Relaxed structures from a DFT study of a free-standing (011) film of 8 cation layers cut from monoclinic (P21/c) Hf0.5Zr0.5O2; Hf and Zr in alternate planes, at -1.5% biaxial strain, bare

They can include metastable forms, forms that only their symmetry keeps from distorting, and reference structures, such as a clean host or a free molecule. Many lattices were held, and may come from another functional. Learned potentials proposed many of the starting structures, and made any amorphous part.

A bulk crystal (2 Hf, 8 O and 2 Zr atoms), relaxed in r2SCAN+rVV10 with the lattice of the film's plane held:
12
Lattice="5.0306 0 0 0.8293 7.2503 0 0.0276 3.669 3.7184" pbc="T T T"
O 5.322 6.08 0.1
Zr 1.649 2.732 0.639
O 2.673 4.652 0.903
Hf 2.053 6.661 0.942
O 3.621 8.143 1.044
O 4.89 3.53 1.171
O 0.971 7.378 2.519
O 2.269 2.772 2.702
Zr 3.839 4.266 2.783
O 3.213 6.292 2.812
Hf 4.234 8.193 3.089
O 0.591 4.815 3.608

A film (8 Hf, 32 O and 8 Zr atoms), relaxed in r2SCAN+rVV10:
48
Lattice="5.0306 0 0 0.8293 7.2503 0 0 0 28.2" pbc="T T F"
O 1.308 2.791 7.006
O 3.592 0.301 7.382
O 1.77 6.352 7.615
Zr 2.235 4.336 7.844
Hf 1.877 1.019 7.898
O 4.194 4.709 8.232
O 2.858 2.574 8.962
Zr 5.129 6.562 8.973
O 0.311 1.24 9.392
Hf 4.647 3.179 9.612
O 1.227 4.663 9.596
O 3.344 7.213 9.732
O 3.657 4.03 11.114
O 5.782 6.594 11.209
Zr 1.495 0.828 11.279
O 0.838 2.863 11.384
Hf 1.849 4.796 11.666
O 3.277 1.41 12.109
O 2.971 6.346 12.402
Zr 4.344 2.983 12.943
O 5.366 4.909 13.182
Hf 4.765 6.921 13.164
O 0.464 1.152 13.301
O 2.538 3.767 13.453
O 2.879 0.413 14.766
O 4.981 3.033 14.977
Zr 1.513 4.526 15.081
O 0.903 6.554 15.06
Hf 1.096 1.209 15.32
O 3.325 5.067 15.838
O 2.191 2.756 16.131
Zr 4.413 6.652 16.579
O 4.601 1.352 16.866
Hf 3.956 3.366 16.968
O 1.755 0.156 17.113
O 5.525 4.839 17.061
O 2.916 4.215 18.5
Zr 0.791 1.027 18.657
O 5.054 6.749 18.656
O 5.137 2.985 18.837
Hf 1.147 4.875 19.244
O 2.6 1.573 19.281
O 2.108 6.665 19.992
Zr 3.578 3.173 20.384
Hf 4.047 7.075 20.364
O 4.537 5.101 20.63
O 1.85 3.852 20.846
O 4.189 1.349 21.194
